Relaxed structures from a DFT study of F at the coincidence interface of Mo(110) with Si-terminated 3C-SiC(111)

They can include metastable forms and reference structures, such as a clean host or a free molecule. Learned potentials proposed many of the starting structures, and made any amorphous part.

A periodic cell (C40FMo70Si40), relaxed in r2SCAN with the first 32 atoms held:
151
Lattice="-2.7286 7.7175 0 -10.9142 0 0 0.1092 -0.5503 23.1472" pbc="T T T"
Si -10.949 0.038 20.033
Si -5.492 0.038 20.033
Si -10.917 6.227 20.016
Si -5.46 6.227 20.016
Si -8.182 1.572 20.094
Si -2.725 1.572 20.094
Si -10.912 3.148 20.081
Si -5.455 3.148 20.081
Si -8.202 4.701 20.083
Si -2.745 4.701 20.083
C -7.278 0.025 20.551
C -1.821 0.025 20.551
C -10.006 4.699 20.576
C -4.549 4.699 20.576
C -12.711 6.24 20.667
C -7.254 6.24 20.667
C -10.028 1.592 20.796
C -4.571 1.592 20.796
C -7.26 3.145 20.77
C -1.803 3.145 20.77
Mo -10.318 -0.107 22.623
Mo -4.861 -0.107 22.623
Mo -8.581 2.448 22.64
Mo -3.124 2.448 22.64
Mo -12.339 5.031 22.587
Mo -6.882 5.031 22.587
Mo -7.63 -0.115 22.688
Mo -2.173 -0.115 22.688
Mo -11.343 2.441 22.689
Mo -5.886 2.441 22.689
Mo -9.587 5.02 22.696
Mo -4.13 5.02 22.696
Mo -9.619 1.723 1.708
Mo -6.884 1.739 1.674
Mo -4.164 1.722 1.708
Mo -1.425 1.737 1.673
Mo -10.562 4.288 1.663
Mo -7.827 4.307 1.699
Mo -5.106 4.291 1.664
Mo -2.37 4.306 1.703
Mo -11.472 6.858 1.701
Mo -8.711 6.878 1.712
Mo -6.014 6.859 1.703
Mo -3.252 6.88 1.714
Mo -10.562 0.451 3.904
Mo -7.834 0.453 3.925
Mo -5.104 0.46 3.904
Mo -2.371 0.454 3.924
Mo -11.463 3.02 3.913
Mo -8.738 3.028 3.898
Mo -6.008 3.028 3.903
Mo -3.274 3.028 3.895
Mo -12.363 5.593 3.912
Mo -9.645 5.609 3.913
Mo -6.912 5.596 3.905
Mo -4.192 5.612 3.922
Mo -9.665 1.752 6.148
Mo -6.94 1.763 6.106
Mo -4.212 1.76 6.121
Mo -1.474 1.751 6.117
Mo -10.549 4.312 6.113
Mo -7.846 4.31 6.117
Mo -5.081 4.324 6.101
Mo -2.389 4.313 6.11
Mo -11.489 6.903 6.101
Mo -8.761 6.896 6.127
Mo -6.034 6.908 6.108
Mo -3.291 6.898 6.127
Mo -11.454 3.021 8.331
Mo -5.996 3.095 8.312
Mo -12.365 5.54 8.301
Mo -6.885 5.605 8.252
Mo -9.628 5.669 8.334
Mo -10.649 0.439 8.407
Mo -7.949 0.528 8.379
Mo -5.223 0.515 8.372
Mo -2.492 0.507 8.396
Mo -8.781 3.045 8.367
Mo -3.311 3.059 8.355
Mo -4.162 5.675 8.405
Mo -10.564 4.605 10.435
Mo -7.05 6.593 10.444
Mo -4.383 1.617 10.537
Mo -7.071 2.6 10.516
Mo -7.074 -0.078 10.645
Mo -9.938 1.591 10.581
Mo -1.89 3.062 10.579
Mo -4.636 4.545 10.597
Mo -12.863 6.266 10.583
Mo -1.647 -0.048 10.667
F -8.18 4.631 11.123
Si -5.436 0.002 12.547
Si -8.199 1.52 12.53
Si -10.933 3.079 12.516
Si -5.464 3.085 12.535
Si -2.749 4.638 12.511
Si -10.934 6.162 12.533
Si -5.476 6.168 12.528
Si -10.905 -0.001 12.576
Si -2.73 1.543 12.559
Si -8.2 4.629 12.799
C -7.272 -0.013 13.164
C -1.816 -0.002 13.173
C -10.006 1.545 13.155
C -4.546 1.546 13.181
C -7.284 3.074 13.173
C -1.818 3.093 13.165
C -10.007 4.622 13.181
C -4.549 4.63 13.152
C -12.731 6.172 13.185
C -7.273 6.17 13.203
Si -4.551 4.647 15.046
Si -7.281 0.006 15.05
Si -1.821 0.016 15.056
Si -10.012 1.561 15.05
Si -4.551 1.564 15.065
Si -7.277 3.082 15.079
Si -1.83 3.104 15.052
Si -10.027 4.641 15.083
Si -12.738 6.186 15.061
Si -7.27 6.198 15.092
C -9.093 0.024 15.647
C -3.63 0.03 15.664
C -6.367 1.548 15.669
C -0.913 1.563 15.658
C -9.1 3.1 15.671
C -3.641 3.111 15.663
C -11.831 4.64 15.664
C -6.362 4.636 15.659
C -9.092 6.188 15.668
C -3.635 6.19 15.656
Si -9.095 0.033 17.545
Si -3.634 0.035 17.555
Si -6.376 1.57 17.569
Si -0.919 1.577 17.562
Si -9.104 3.119 17.574
Si -3.646 3.124 17.568
Si -11.83 4.656 17.557
Si -6.367 4.653 17.555
Si -9.1 6.198 17.564
Si -3.642 6.198 17.556
C -10.9 0.037 18.147
C -10.921 6.204 18.12
C -5.462 6.203 18.121
C -5.44 0.035 18.152
C -8.197 1.587 18.181
C -2.739 1.592 18.18
C -10.921 3.108 18.178
C -5.463 3.105 18.177
C -8.169 4.657 18.17
C -2.714 4.66 18.171

A periodic cell (C40FMo70Si40), relaxed in r2SCAN with the first 32 atoms held:
151
Lattice="-2.7286 7.7175 0 -10.9142 0 0 0.1092 -0.5503 23.1472" pbc="T T T"
Si -10.949 0.038 20.033
Si -5.492 0.038 20.033
Si -10.917 6.227 20.016
Si -5.46 6.227 20.016
Si -8.182 1.572 20.094
Si -2.725 1.572 20.094
Si -10.912 3.148 20.081
Si -5.455 3.148 20.081
Si -8.202 4.701 20.083
Si -2.745 4.701 20.083
C -7.278 0.025 20.551
C -1.821 0.025 20.551
C -10.006 4.699 20.576
C -4.549 4.699 20.576
C -12.711 6.24 20.667
C -7.254 6.24 20.667
C -10.028 1.592 20.796
C -4.571 1.592 20.796
C -7.26 3.145 20.77
C -1.803 3.145 20.77
Mo -10.318 -0.107 22.623
Mo -4.861 -0.107 22.623
Mo -8.581 2.448 22.64
Mo -3.124 2.448 22.64
Mo -12.339 5.031 22.587
Mo -6.882 5.031 22.587
Mo -7.63 -0.115 22.688
Mo -2.173 -0.115 22.688
Mo -11.343 2.441 22.689
Mo -5.886 2.441 22.689
Mo -9.587 5.02 22.696
Mo -4.13 5.02 22.696
Mo -9.61 1.696 1.712
Mo -6.872 1.712 1.674
Mo -4.15 1.698 1.711
Mo -1.413 1.714 1.674
Mo -10.551 4.264 1.666
Mo -7.818 4.279 1.699
Mo -5.096 4.263 1.663
Mo -2.362 4.282 1.703
Mo -11.463 6.832 1.703
Mo -6.003 6.83 1.705
Mo -8.699 6.852 1.712
Mo -3.244 6.85 1.716
Mo -10.546 0.406 3.91
Mo -7.807 0.391 3.922
Mo -5.081 0.4 3.905
Mo -2.355 0.399 3.929
Mo -11.453 2.972 3.915
Mo -8.708 2.972 3.9
Mo -5.985 2.976 3.909
Mo -3.257 2.974 3.902
Mo -12.345 5.536 3.915
Mo -9.622 5.545 3.918
Mo -6.889 5.541 3.907
Mo -4.167 5.554 3.929
Mo -9.649 1.676 6.119
Mo -6.894 1.665 6.101
Mo -4.19 1.693 6.123
Mo -1.45 1.688 6.125
Mo -10.508 4.222 6.127
Mo -7.801 4.223 6.138
Mo -5.074 4.236 6.119
Mo -11.468 6.816 6.096
Mo -8.702 6.8 6.112
Mo -6.001 6.817 6.114
Mo -3.263 6.821 6.119
Mo -2.353 4.248 6.154
Mo -7.867 0.346 8.237
Mo -2.447 0.426 8.317
Mo -12.31 5.462 8.339
Mo -9.565 5.547 8.32
Mo -10.597 0.356 8.389
Mo -5.108 0.364 8.353
Mo -11.41 2.948 8.396
Mo -8.689 2.87 8.382
Mo -5.972 2.915 8.402
Mo -3.278 2.972 8.399
Mo -6.865 5.434 8.398
Mo -4.143 5.574 8.358
Mo -6.933 0.553 10.448
Mo -9.933 4.377 10.476
Mo -2.335 6.222 10.538
Mo -1.74 -0.034 10.583
Mo -10.019 1.613 10.58
Mo -4.45 1.692 10.565
Mo -1.883 3.207 10.633
Mo -4.755 4.636 10.586
Mo -7.392 6.348 10.64
Mo -7.341 3.267 10.672
F -10.951 6.363 11.136
Si -10.974 0.092 12.542
Si -5.513 0.095 12.541
Si -8.251 1.633 12.525
Si -2.774 1.613 12.542
Si -10.994 3.176 12.505
Si -5.523 3.165 12.549
Si -2.812 4.696 12.53
Si -8.265 4.755 12.539
Si -5.52 6.259 12.53
Si -10.977 6.281 12.814
C -10.064 1.64 13.145
C -7.329 0.103 13.204
C -1.864 0.078 13.182
C -4.599 1.628 13.16
C -7.341 3.185 13.158
C -1.875 3.163 13.156
C -10.07 4.723 13.174
C -4.61 4.706 13.166
C -12.789 6.254 13.175
C -7.324 6.277 13.174
Si -10.05 1.618 15.043
Si -7.32 3.166 15.045
Si -1.862 3.157 15.046
Si -7.307 0.093 15.092
Si -1.863 0.073 15.061
Si -4.584 1.622 15.054
Si -10.041 4.693 15.078
Si -4.594 4.702 15.053
Si -12.791 6.244 15.08
Si -7.31 6.252 15.055
C -6.401 4.699 15.65
C -9.131 0.08 15.656
C -3.67 0.081 15.654
C -6.397 1.629 15.669
C -0.945 1.616 15.657
C -9.129 3.154 15.662
C -3.672 3.163 15.659
C -11.859 4.693 15.655
C -9.12 6.246 15.664
C -3.675 6.242 15.664
Si -3.657 0.067 17.549
Si -6.39 4.689 17.549
Si -9.117 0.066 17.552
Si -6.393 1.614 17.569
Si -0.939 1.609 17.562
Si -9.121 3.151 17.569
Si -3.664 3.155 17.566
Si -11.847 4.687 17.553
Si -9.115 6.231 17.562
Si -3.665 6.23 17.562
C -10.918 0.065 18.149
C -5.458 0.067 18.149
C -10.937 6.232 18.118
C -5.482 6.232 18.12
C -8.213 1.617 18.181
C -2.756 1.618 18.179
C -10.937 3.136 18.175
C -5.478 3.14 18.176
C -8.186 4.685 18.168
C -2.73 4.687 18.169

A periodic cell (C40FMo70Si40), relaxed in r2SCAN with the first 32 atoms held:
151
Lattice="-2.7286 7.7175 0 -10.9142 0 0 0.1092 -0.5503 23.1472" pbc="T T T"
Si -10.949 0.038 20.033
Si -5.492 0.038 20.033
Si -10.917 6.227 20.016
Si -5.46 6.227 20.016
Si -8.182 1.572 20.094
Si -2.725 1.572 20.094
Si -10.912 3.148 20.081
Si -5.455 3.148 20.081
Si -8.202 4.701 20.083
Si -2.745 4.701 20.083
C -7.278 0.025 20.551
C -1.821 0.025 20.551
C -10.006 4.699 20.576
C -4.549 4.699 20.576
C -12.711 6.24 20.667
C -7.254 6.24 20.667
C -10.028 1.592 20.796
C -4.571 1.592 20.796
C -7.26 3.145 20.77
C -1.803 3.145 20.77
Mo -10.318 -0.107 22.623
Mo -4.861 -0.107 22.623
Mo -8.581 2.448 22.64
Mo -3.124 2.448 22.64
Mo -12.339 5.031 22.587
Mo -6.882 5.031 22.587
Mo -7.63 -0.115 22.688
Mo -2.173 -0.115 22.688
Mo -11.343 2.441 22.689
Mo -5.886 2.441 22.689
Mo -9.587 5.02 22.696
Mo -4.13 5.02 22.696
Mo -9.592 1.711 1.716
Mo -6.856 1.728 1.678
Mo -4.132 1.716 1.715
Mo -1.397 1.728 1.683
Mo -10.535 4.278 1.667
Mo -7.798 4.298 1.707
Mo -5.076 4.278 1.667
Mo -2.342 4.3 1.708
Mo -11.443 6.849 1.711
Mo -5.981 6.849 1.708
Mo -8.68 6.867 1.718
Mo -3.226 6.865 1.72
Mo -10.503 0.435 3.926
Mo -7.769 0.429 3.931
Mo -5.044 0.432 3.909
Mo -2.313 0.43 3.94
Mo -11.413 3.006 3.919
Mo -8.681 3.007 3.904
Mo -5.95 3.006 3.922
Mo -3.223 3.012 3.912
Mo -12.31 5.572 3.92
Mo -9.589 5.584 3.931
Mo -6.842 5.568 3.916
Mo -4.127 5.592 3.933
Mo -9.601 1.732 6.129
Mo -6.838 1.741 6.109
Mo -4.125 1.73 6.135
Mo -1.388 1.737 6.135
Mo -10.468 4.288 6.138
Mo -7.75 4.286 6.133
Mo -11.39 6.871 6.126
Mo -8.641 6.855 6.118
Mo -5.934 6.87 6.123
Mo -5.009 4.289 6.161
Mo -2.294 4.297 6.151
Mo -3.198 6.867 6.152
Mo -7.78 0.457 8.232
Mo -5.03 0.404 8.349
Mo -2.359 0.514 8.346
Mo -10.513 0.42 8.441
Mo -11.349 3.011 8.392
Mo -8.66 2.993 8.383
Mo -5.881 3.021 8.357
Mo -3.209 3.051 8.388
Mo -6.747 5.511 8.386
Mo -12.187 5.557 8.42
Mo -9.464 5.584 8.38
Mo -4.027 5.657 8.417
Mo -10.296 7.341 10.48
Mo -1.725 -0.072 10.627
Mo -10.014 1.64 10.633
Mo -4.263 1.59 10.556
Mo -1.878 3.194 10.612
Mo -7.518 3.478 10.593
Mo -10.231 4.603 10.571
Mo -4.753 4.626 10.606
Mo -7.526 6.316 10.631
Mo -12.994 6.209 10.696
F -6.475 1.567 10.833
Si -5.558 0.02 12.541
Si -8.338 1.586 12.53
Si -2.784 1.579 12.547
Si -11.034 3.135 12.546
Si -5.55 3.178 12.536
Si -5.574 6.231 12.518
Si -0.108 0.047 12.58
Si -8.332 4.721 12.559
Si -2.857 4.662 12.551
Si -11.051 6.205 12.568
C -7.378 0.061 13.136
C -4.656 1.597 13.098
C -7.379 3.13 13.112
C -1.913 0.043 13.191
C -10.121 1.594 13.173
C -1.917 3.13 13.175
C -10.122 4.676 13.181
C -4.651 4.692 13.171
C -12.842 6.208 13.189
C -7.373 6.225 13.187
Si -7.347 0.051 15.038
Si -4.619 1.597 15.023
Si -7.353 3.136 15.024
Si -1.891 0.045 15.069
Si -10.081 1.593 15.061
Si -1.893 3.132 15.062
Si -10.081 4.677 15.066
Si -4.622 4.683 15.057
Si -12.805 6.215 15.067
Si -7.343 6.224 15.062
C -9.154 0.052 15.646
C -3.7 0.061 15.646
C -6.43 1.596 15.636
C -6.431 4.67 15.644
C -0.975 1.59 15.668
C -9.157 3.136 15.656
C -3.705 3.136 15.652
C -11.887 4.669 15.66
C -9.154 6.224 15.652
C -3.696 6.219 15.665
Si -9.129 0.05 17.544
Si -3.676 0.054 17.544
Si -6.408 4.673 17.545
Si -6.412 1.596 17.551
Si -0.955 1.593 17.568
Si -9.136 3.14 17.564
Si -3.684 3.138 17.563
Si -11.863 4.673 17.555
Si -9.136 6.219 17.554
Si -3.678 6.215 17.561
C -10.929 0.052 18.148
C -5.475 0.055 18.143
C -10.951 6.219 18.119
C -5.497 6.22 18.115
C -8.226 1.605 18.174
C -2.772 1.606 18.179
C -10.95 3.124 18.176
C -5.496 3.124 18.171
C -8.202 4.675 18.164
C -2.746 4.672 18.168

A periodic cell (C40FMo70Si40), relaxed in r2SCAN with the first 32 atoms held:
151
Lattice="-2.7286 7.7175 0 -10.9142 0 0 0.1092 -0.5503 23.1472" pbc="T T T"
Si -10.949 0.038 20.033
Si -5.492 0.038 20.033
Si -10.917 6.227 20.016
Si -5.46 6.227 20.016
Si -8.182 1.572 20.094
Si -2.725 1.572 20.094
Si -10.912 3.148 20.081
Si -5.455 3.148 20.081
Si -8.202 4.701 20.083
Si -2.745 4.701 20.083
C -7.278 0.025 20.551
C -1.821 0.025 20.551
C -10.006 4.699 20.576
C -4.549 4.699 20.576
C -12.711 6.24 20.667
C -7.254 6.24 20.667
C -10.028 1.592 20.796
C -4.571 1.592 20.796
C -7.26 3.145 20.77
C -1.803 3.145 20.77
Mo -10.318 -0.107 22.623
Mo -4.861 -0.107 22.623
Mo -8.581 2.448 22.64
Mo -3.124 2.448 22.64
Mo -12.339 5.031 22.587
Mo -6.882 5.031 22.587
Mo -7.63 -0.115 22.688
Mo -2.173 -0.115 22.688
Mo -11.343 2.441 22.689
Mo -5.886 2.441 22.689
Mo -9.587 5.02 22.696
Mo -4.13 5.02 22.696
Mo -9.602 1.709 1.709
Mo -6.864 1.725 1.673
Mo -4.143 1.71 1.708
Mo -1.408 1.726 1.675
Mo -10.546 4.275 1.662
Mo -7.81 4.294 1.699
Mo -5.086 4.275 1.663
Mo -2.355 4.295 1.702
Mo -11.454 6.843 1.703
Mo -5.994 6.845 1.703
Mo -8.692 6.864 1.71
Mo -3.235 6.866 1.712
Mo -10.529 0.427 3.91
Mo -7.794 0.42 3.922
Mo -5.068 0.425 3.903
Mo -2.338 0.421 3.929
Mo -11.436 2.998 3.906
Mo -8.699 2.997 3.892
Mo -5.974 2.998 3.907
Mo -3.241 3 3.9
Mo -12.332 5.565 3.908
Mo -9.607 5.575 3.92
Mo -6.868 5.565 3.901
Mo -4.153 5.581 3.922
Mo -9.635 1.73 6.117
Mo -6.879 1.704 6.096
Mo -4.168 1.721 6.124
Mo -1.428 1.719 6.122
Mo -10.5 4.275 6.111
Mo -7.782 4.261 6.129
Mo -5.042 4.279 6.114
Mo -2.331 4.281 6.132
Mo -8.677 6.838 6.106
Mo -11.424 6.853 6.11
Mo -5.973 6.869 6.113
Mo -3.232 6.854 6.119
Mo -7.835 0.417 8.251
Mo -8.689 2.98 8.333
Mo -6.791 5.492 8.33
Mo -10.581 0.384 8.358
Mo -5.12 0.414 8.361
Mo -2.437 0.485 8.356
Mo -11.394 3.012 8.369
Mo -5.935 2.972 8.368
Mo -3.264 3.012 8.376
Mo -12.258 5.499 8.382
Mo -9.533 5.586 8.353
Mo -4.082 5.636 8.376
Mo -10.404 1.595 10.465
Mo -7.194 3.541 10.513
Mo -9.77 7.403 10.488
Mo -1.671 -0.029 10.637
Mo -4.512 1.649 10.605
Mo -1.938 3.207 10.598
Mo -10.216 4.623 10.58
Mo -4.71 4.639 10.58
Mo -12.969 6.213 10.649
Mo -7.4 6.312 10.57
F -8.249 1.577 11.165
Si -5.516 0.068 12.539
Si -2.784 1.593 12.526
Si -11.003 3.136 12.519
Si -5.533 3.139 12.525
Si -8.29 4.716 12.51
Si -11.014 6.226 12.514
Si -5.539 6.222 12.536
Si -10.975 0.053 12.575
Si -2.826 4.679 12.559
Si -8.265 1.602 12.857
C -4.607 1.604 13.143
C -10.087 4.689 13.146
C -7.341 0.052 13.178
C -1.884 0.05 13.178
C -10.072 1.605 13.206
C -1.884 3.137 13.169
C -7.353 3.159 13.168
C -4.628 4.677 13.177
C -12.803 6.221 13.181
C -7.351 6.238 13.182
Si -4.594 1.6 15.044
Si -10.058 4.68 15.042
Si -7.316 0.033 15.082
Si -1.874 0.048 15.059
Si -10.075 1.599 15.101
Si -1.875 3.136 15.053
Si -7.321 3.159 15.078
Si -4.596 4.683 15.058
Si -12.778 6.219 15.061
Si -7.321 6.228 15.059
C -11.862 4.671 15.65
C -9.134 0.053 15.662
C -3.68 0.061 15.652
C -6.408 1.597 15.658
C -0.967 1.593 15.677
C -9.14 3.146 15.671
C -3.683 3.139 15.661
C -6.402 4.685 15.664
C -9.128 6.213 15.662
C -3.673 6.224 15.658
Si -3.663 0.055 17.548
Si -11.85 4.674 17.549
Si -9.118 0.05 17.556
Si -6.398 1.597 17.566
Si -0.95 1.595 17.574
Si -9.127 3.145 17.575
Si -3.671 3.141 17.567
Si -6.391 4.68 17.557
Si -9.122 6.214 17.561
Si -3.664 6.219 17.557
C -5.464 0.053 18.147
C -10.939 6.218 18.121
C -5.482 6.224 18.12
C -10.92 0.054 18.15
C -8.217 1.607 18.179
C -2.765 1.607 18.184
C -10.943 3.125 18.177
C -5.484 3.127 18.176
C -8.188 4.676 18.172
C -2.733 4.675 18.166

A periodic cell (C40FMo70Si40), relaxed in r2SCAN with the first 32 atoms held:
151
Lattice="-2.7286 7.7175 0 -10.9142 0 0 0.1092 -0.5503 23.1472" pbc="T T T"
Si -10.949 0.038 20.033
Si -5.492 0.038 20.033
Si -10.917 6.227 20.016
Si -5.46 6.227 20.016
Si -8.182 1.572 20.094
Si -2.725 1.572 20.094
Si -10.912 3.148 20.081
Si -5.455 3.148 20.081
Si -8.202 4.701 20.083
Si -2.745 4.701 20.083
C -7.278 0.025 20.551
C -1.821 0.025 20.551
C -10.006 4.699 20.576
C -4.549 4.699 20.576
C -12.711 6.24 20.667
C -7.254 6.24 20.667
C -10.028 1.592 20.796
C -4.571 1.592 20.796
C -7.26 3.145 20.77
C -1.803 3.145 20.77
Mo -10.318 -0.107 22.623
Mo -4.861 -0.107 22.623
Mo -8.581 2.448 22.64
Mo -3.124 2.448 22.64
Mo -12.339 5.031 22.587
Mo -6.882 5.031 22.587
Mo -7.63 -0.115 22.688
Mo -2.173 -0.115 22.688
Mo -11.343 2.441 22.689
Mo -5.886 2.441 22.689
Mo -9.587 5.02 22.696
Mo -4.13 5.02 22.696
Mo -9.624 1.678 1.713
Mo -6.887 1.698 1.681
Mo -4.165 1.678 1.713
Mo -1.427 1.698 1.681
Mo -10.565 4.247 1.668
Mo -5.106 4.248 1.668
Mo -7.832 4.261 1.707
Mo -2.378 4.262 1.708
Mo -11.479 6.813 1.706
Mo -8.713 6.834 1.718
Mo -6.018 6.815 1.708
Mo -3.26 6.833 1.722
Mo -10.574 0.37 3.914
Mo -7.835 0.363 3.925
Mo -5.111 0.37 3.918
Mo -2.385 0.368 3.939
Mo -11.477 2.936 3.918
Mo -8.745 2.942 3.911
Mo -6.007 2.94 3.918
Mo -3.286 2.946 3.909
Mo -12.372 5.505 3.925
Mo -9.649 5.52 3.925
Mo -6.913 5.504 3.911
Mo -4.199 5.524 3.935
Mo -9.682 1.624 6.144
Mo -6.95 1.623 6.111
Mo -1.492 1.637 6.129
Mo -7.836 4.164 6.142
Mo -5.111 4.189 6.145
Mo -2.405 4.186 6.15
Mo -11.524 6.762 6.092
Mo -8.743 6.752 6.117
Mo -6.046 6.77 6.121
Mo -3.308 6.774 6.134
Mo -4.231 1.63 6.161
Mo -10.555 4.18 6.154
Mo -7.94 0.258 8.259
Mo -5.193 0.324 8.343
Mo -9.665 5.41 8.271
Mo -10.66 0.326 8.404
Mo -2.527 0.347 8.372
Mo -8.726 2.835 8.445
Mo -11.469 2.861 8.406
Mo -6.002 2.854 8.421
Mo -3.306 2.917 8.415
Mo -12.369 5.39 8.389
Mo -6.909 5.381 8.369
Mo -4.186 5.559 8.384
Mo -7.294 0.625 10.515
Mo -10.312 4.462 10.545
Mo -1.611 0.077 10.622
Mo -9.968 1.651 10.61
Mo -4.517 1.677 10.61
Mo -1.915 3.258 10.65
Mo -4.632 4.648 10.614
Mo -12.808 6.318 10.617
Mo -6.844 6.427 10.572
Mo -7.331 3.387 10.664
F -9.098 6.347 10.731
Si -5.446 0.18 12.541
Si -2.743 1.646 12.53
Si -10.972 3.175 12.55
Si -5.487 3.215 12.544
Si -2.768 4.747 12.55
Si -8.2 4.754 12.537
Si -11.005 6.316 12.5
Si -10.918 0.115 12.571
Si -8.221 1.704 12.571
Si -5.427 6.296 12.576
C -7.286 0.119 13.114
C -10.031 4.77 13.09
C -7.297 6.317 13.126
C -1.812 0.124 13.191
C -10.022 1.667 13.174
C -4.551 1.688 13.171
C -7.293 3.22 13.182
C -1.845 3.193 13.171
C -4.56 4.741 13.191
C -12.767 6.287 13.197
Si -7.287 0.098 15.027
Si -10.024 4.733 15.015
Si -7.288 6.279 15.033
Si -1.827 0.1 15.071
Si -10.022 1.644 15.064
Si -4.56 1.651 15.06
Si -7.293 3.192 15.06
Si -1.841 3.179 15.058
Si -4.559 4.728 15.072
Si -12.748 6.267 15.069
C -9.097 0.101 15.643
C -3.645 0.103 15.646
C -9.111 3.192 15.649
C -11.828 4.714 15.642
C -6.376 4.728 15.648
C -9.099 6.268 15.629
C -6.38 1.638 15.651
C -0.92 1.64 15.67
C -3.648 3.184 15.673
C -3.641 6.268 15.67
Si -9.095 0.079 17.544
Si -3.644 0.077 17.546
Si -11.827 4.7 17.545
Si -6.377 4.706 17.548
Si -9.104 6.244 17.543
Si -6.383 1.62 17.558
Si -0.924 1.622 17.569
Si -9.11 3.172 17.562
Si -3.65 3.167 17.573
Si -3.645 6.244 17.564
C -10.9 0.077 18.149
C -5.448 0.075 18.143
C -10.921 6.243 18.113
C -5.467 6.245 18.12
C -8.202 1.632 18.175
C -2.745 1.627 18.181
C -10.924 3.149 18.175
C -5.47 3.149 18.171
C -8.175 4.701 18.162
C -2.713 4.698 18.168

A periodic cell (C40FMo70Si40), relaxed in r2SCAN with the first 32 atoms held:
151
Lattice="-2.7286 7.7175 0 -10.9142 0 0 0.1092 -0.5503 23.1472" pbc="T T T"
Si -10.949 0.038 20.033
Si -5.492 0.038 20.033
Si -10.917 6.227 20.016
Si -5.46 6.227 20.016
Si -8.182 1.572 20.094
Si -2.725 1.572 20.094
Si -10.912 3.148 20.081
Si -5.455 3.148 20.081
Si -8.202 4.701 20.083
Si -2.745 4.701 20.083
C -7.278 0.025 20.551
C -1.821 0.025 20.551
C -10.006 4.699 20.576
C -4.549 4.699 20.576
C -12.711 6.24 20.667
C -7.254 6.24 20.667
C -10.028 1.592 20.796
C -4.571 1.592 20.796
C -7.26 3.145 20.77
C -1.803 3.145 20.77
Mo -10.318 -0.107 22.623
Mo -4.861 -0.107 22.623
Mo -8.581 2.448 22.64
Mo -3.124 2.448 22.64
Mo -12.339 5.031 22.587
Mo -6.882 5.031 22.587
Mo -7.63 -0.115 22.688
Mo -2.173 -0.115 22.688
Mo -11.343 2.441 22.689
Mo -5.886 2.441 22.689
Mo -9.587 5.02 22.696
Mo -4.13 5.02 22.696
Mo -9.602 1.714 1.713
Mo -6.868 1.73 1.679
Mo -4.149 1.712 1.716
Mo -1.41 1.729 1.678
Mo -10.548 4.278 1.669
Mo -7.813 4.299 1.707
Mo -5.089 4.278 1.669
Mo -2.356 4.298 1.705
Mo -11.455 6.849 1.709
Mo -5.999 6.848 1.71
Mo -8.697 6.867 1.718
Mo -3.237 6.869 1.719
Mo -10.533 0.433 3.918
Mo -7.8 0.428 3.937
Mo -5.076 0.438 3.917
Mo -2.345 0.429 3.937
Mo -11.437 3.005 3.917
Mo -8.709 3.005 3.906
Mo -5.984 3.004 3.919
Mo -3.241 3.004 3.911
Mo -12.334 5.57 3.916
Mo -9.614 5.588 3.933
Mo -6.881 5.571 3.918
Mo -4.157 5.582 3.931
Mo -9.628 1.736 6.139
Mo -6.894 1.731 6.124
Mo -4.19 1.737 6.14
Mo -1.429 1.713 6.143
Mo -10.511 4.28 6.128
Mo -7.796 4.291 6.148
Mo -5.044 4.283 6.127
Mo -2.331 4.274 6.146
Mo -11.438 6.872 6.127
Mo -8.698 6.868 6.135
Mo -5.978 6.872 6.118
Mo -3.228 6.853 6.123
Mo -2.37 0.463 8.265
Mo -6.807 5.54 8.349
Mo -10.556 0.413 8.391
Mo -5.169 0.433 8.375
Mo -7.873 0.49 8.354
Mo -11.392 2.973 8.416
Mo -8.72 3.011 8.402
Mo -5.942 3.014 8.398
Mo -3.248 2.991 8.404
Mo -12.268 5.482 8.37
Mo -9.569 5.627 8.378
Mo -4.081 5.634 8.386
Mo -7.145 -0.091 10.636
Mo -1.424 -0.038 10.558
Mo -9.927 1.622 10.615
Mo -4.686 1.833 10.589
Mo -7.36 3.214 10.635
Mo -1.903 3.2 10.648
Mo -10.235 4.602 10.573
Mo -4.704 4.673 10.606
Mo -7.669 5.861 10.58
Mo -12.893 6.231 10.627
F -3.638 -0.063 10.786
Si -8.235 1.572 12.541
Si -2.772 1.633 12.528
Si -10.989 3.123 12.533
Si -5.555 3.149 12.541
Si -2.807 4.687 12.536
Si -10.981 6.195 12.535
Si -5.512 6.162 12.53
Si -10.93 0.047 12.572
Si -5.563 0.03 12.562
Si -8.294 4.643 12.604
C -1.884 0.045 13.098
C -4.604 1.575 13.111
C -7.35 0.029 13.181
C -10.05 1.591 13.155
C -7.342 3.113 13.185
C -1.871 3.146 13.169
C -10.082 4.653 13.189
C -4.601 4.654 13.183
C -12.782 6.216 13.186
C -7.328 6.217 13.154
Si -1.863 0.043 15.02
Si -4.592 1.589 15.029
Si -7.314 6.217 15.047
Si -7.324 0.037 15.064
Si -10.045 1.59 15.054
Si -7.323 3.123 15.067
Si -1.865 3.133 15.053
Si -10.057 4.668 15.07
Si -4.589 4.671 15.06
Si -12.77 6.213 15.065
C -3.668 0.053 15.629
C -0.948 1.584 15.644
C -3.67 6.22 15.646
C -9.13 0.051 15.655
C -6.402 1.582 15.656
C -9.134 3.129 15.669
C -3.677 3.127 15.656
C -11.862 4.666 15.663
C -6.402 4.666 15.65
C -9.125 6.212 15.655
Si -9.115 0.048 17.55
Si -3.656 0.05 17.536
Si -6.391 4.672 17.548
Si -6.394 1.589 17.562
Si -0.941 1.588 17.556
Si -9.124 3.135 17.572
Si -3.667 3.134 17.564
Si -11.85 4.671 17.555
Si -9.118 6.212 17.556
Si -3.664 6.217 17.551
C -5.457 0.049 18.144
C -10.918 0.05 18.146
C -10.937 6.217 18.119
C -5.481 6.219 18.114
C -8.213 1.601 18.18
C -2.757 1.601 18.175
C -10.94 3.119 18.174
C -5.481 3.122 18.173
C -8.187 4.671 18.168
C -2.734 4.672 18.165
